Relaxed surfaces of TiV2O4 (Fd-3m)

Miller indices refer to the conventional cell with roughly a = 8.6 Å. A slab's termination, or an adsorbate's site, needn't be the most stable one. Unless it was free, the lattice is the bulk crystal's, which may come from another functional.

A (100) slab with NH3 added as an adsorbate (H3NO16Ti4V8), relaxed in r2SCAN+U with the first 10 atoms held:
32
Lattice="6.0128 0 0 0 6.0128 0 0 0 23.2772" pbc="T T F"
O 0.228 0.06 5.972
O 3.024 0.154 6.185
V 4.694 0.955 6.358
Ti 1.562 0.072 7.16
O 1.511 1.622 8.242
V 5.976 3.081 8.237
O 1.499 4.497 8.21
O 4.512 1.531 8.279
V 3.058 3.098 8.267
O 4.529 4.553 8.394
Ti 4.515 0.02 9.395
O 0.011 3.036 10.324
O 2.991 2.983 10.337
V 1.466 1.522 10.423
V 1.54 4.526 10.37
O 0.006 0.002 10.469
O 3.006 0.037 10.465
Ti 4.51 3.008 11.384
V 3.042 0.027 12.543
O 1.558 4.6 12.462
O 1.461 1.466 12.605
O 4.514 1.548 12.555
O 4.47 4.429 12.558
V 5.976 5.981 12.551
Ti 1.464 3.133 13.662
V 4.66 2.876 14.155
O 0.174 3.836 14.73
O 2.831 2.917 14.767
H 5.274 0.338 15.505
N 4.974 1.293 15.693
H 4.067 1.241 16.15
H 5.636 1.682 16.358

A (100) slab with NH3 added as an adsorbate (H3NO16Ti4V8), relaxed in r2SCAN+U with the first 10 atoms held:
32
Lattice="6.0128 0 0 0 6.0128 0 0 0 23.2772" pbc="T T F"
O 0.228 0.06 5.972
O 3.024 0.154 6.185
V 4.694 0.955 6.358
Ti 1.562 0.072 7.16
O 1.511 1.622 8.242
V 5.976 3.081 8.237
O 1.499 4.497 8.21
O 4.512 1.531 8.279
V 3.058 3.098 8.267
O 4.529 4.553 8.394
Ti 4.498 0.021 9.401
O 0.041 3.021 10.307
O 2.977 2.979 10.327
V 1.479 1.502 10.423
V 1.545 4.532 10.385
O 0.005 -0.001 10.458
O 3.014 0.031 10.494
Ti 4.519 3.005 11.327
V 5.988 0.015 12.523
O 4.537 4.477 12.483
O 1.536 4.594 12.518
O 1.459 1.471 12.598
O 4.521 1.58 12.551
V 3.063 0.012 12.671
Ti 1.479 3.071 13.652
V 4.477 3.076 13.982
O 2.811 2.822 14.835
O 0.143 3.471 14.763
N 3.015 5.989 14.92
H 2.76 0.931 15.199
H 2.341 5.339 15.32
H 3.886 5.784 15.401

A (100) slab with NH3 added as an adsorbate (H3NO16Ti4V8), relaxed in r2SCAN+U with the first 10 atoms held:
32
Lattice="6.0128 0 0 0 6.0128 0 0 0 23.2772" pbc="T T F"
O 0.228 0.06 5.972
O 3.024 0.154 6.185
V 4.694 0.955 6.358
Ti 1.562 0.072 7.16
O 1.511 1.622 8.242
V 5.976 3.081 8.237
O 1.499 4.497 8.21
O 4.512 1.531 8.279
V 3.058 3.098 8.267
O 4.529 4.553 8.394
Ti 4.515 0.019 9.401
O 0.02 3.021 10.311
O 2.957 2.984 10.325
V 1.456 1.494 10.384
V 1.515 4.525 10.424
O 2.999 0.01 10.472
O 6.001 5.999 10.485
Ti 4.497 3.045 11.328
V 3.022 0.026 12.545
O 1.456 1.453 12.517
O 4.476 1.592 12.504
O 4.506 4.482 12.536
V 5.944 0.026 12.647
O 1.525 4.578 12.597
Ti 1.486 2.968 13.655
V 4.401 3.015 13.988
O 2.791 2.505 14.804
O 0.115 3.18 14.786
N 5.957 0.055 14.886
H 0.134 5.101 15.175
H 5.088 0.33 15.337
H 0.647 0.665 15.299

A (100) slab with NH3 added as an adsorbate (H3NO16Ti4V8), relaxed in r2SCAN+U with the first 10 atoms held:
32
Lattice="6.0128 0 0 0 6.0128 0 0 0 23.2772" pbc="T T F"
O 0.228 0.06 5.972
O 3.024 0.154 6.185
V 4.694 0.955 6.358
Ti 1.562 0.072 7.16
O 1.511 1.622 8.242
V 5.976 3.081 8.237
O 1.499 4.497 8.21
O 4.512 1.531 8.279
V 3.058 3.098 8.267
O 4.529 4.553 8.394
Ti 4.501 0.02 9.399
O 0.034 3.023 10.307
O 2.98 2.991 10.327
V 1.479 1.511 10.428
V 1.544 4.539 10.38
O 0.006 0.006 10.462
O 3.015 0.045 10.49
Ti 4.518 3.009 11.333
V 5.986 0.016 12.527
O 4.531 4.474 12.491
O 1.545 4.594 12.493
O 1.459 1.484 12.61
O 4.511 1.591 12.564
V 3.062 0.017 12.667
Ti 1.477 3.096 13.654
V 4.521 3.083 14.007
O 2.817 2.827 14.816
O 0.159 3.62 14.751
N 2.991 5.983 14.904
H 2.806 0.943 15.177
H 2.253 5.392 15.282
H 3.83 5.699 15.401

A (100) slab with NH3 added as an adsorbate (H3NO16Ti4V8), relaxed in r2SCAN+U with the first 10 atoms held:
32
Lattice="6.0128 0 0 0 6.0128 0 0 0 23.2772" pbc="T T F"
O 0.228 0.06 5.972
O 3.024 0.154 6.185
V 4.694 0.955 6.358
Ti 1.562 0.072 7.16
O 1.511 1.622 8.242
V 5.976 3.081 8.237
O 1.499 4.497 8.21
O 4.512 1.531 8.279
V 3.058 3.098 8.267
O 4.529 4.553 8.394
Ti 4.516 0.018 9.401
O 0.015 3.017 10.31
O 2.963 2.986 10.326
V 1.454 1.491 10.382
V 1.517 4.521 10.425
O 3 0.011 10.473
O 6.001 5.988 10.489
Ti 4.498 3.05 11.335
V 3.026 0.031 12.55
O 1.462 1.459 12.5
O 4.484 1.595 12.505
O 4.504 4.472 12.558
O 1.541 4.569 12.593
V 5.953 0.026 12.65
Ti 1.505 2.96 13.653
V 4.423 2.994 14.016
O 2.8 2.429 14.784
O 0.142 3.228 14.783
N 6.007 0.085 14.89
H 0.172 5.127 15.173
H 0.732 0.673 15.272
H 5.165 0.381 15.376
